Relaxed crystal structures

CsCaCl3 (Pm-3m), relaxed in PBE:
{"group": "Pm-3m", "cell": {"a": 5.466}, "sites": [["Cs", "1a", 0, 0, 0], ["Ca", "1b", 0.5, 0.5, 0.5], ["Cl", "3c", 0, 0.5, 0.5]]}

Cs2ZrF6 (Pn-3m), relaxed in PBE:
{"group": "Pn-3m", "origin": 1, "cell": {"a": 8.791}, "sites": [["Cs", "4b", 0.25, 0.25, 0.25], ["Zr", "2a", 0, 0, 0], ["F", "12g", 0.231, 0, 0]]}

CsSrCl3 (Pm-3m), relaxed in PBE:
{"group": "Pm-3m", "cell": {"a": 5.722}, "sites": [["Cs", "1a", 0, 0, 0], ["Sr", "1b", 0.5, 0.5, 0.5], ["Cl", "3c", 0, 0.5, 0.5]]}

CsLi4Cl5 (F-43m), relaxed in PBE:
{"group": "F-43m", "cell": {"a": 10.119}, "sites": [["Cs", "4b", 0.5, 0.5, 0.5], ["Li", "16e", 0.1051, 0.1051, 0.1051], ["Cl", "4c", 0.25, 0.25, 0.25], ["Cl", "16e", 0.8756, 0.8756, 0.8756]]}

CsBCl4 (F-43m), relaxed in PBE:
{"group": "F-43m", "cell": {"a": 9.483}, "sites": [["Cs", "4a", 0, 0, 0], ["B", "4b", 0.5, 0.5, 0.5], ["Cl", "16e", 0.6135, 0.6135, 0.6135]]}
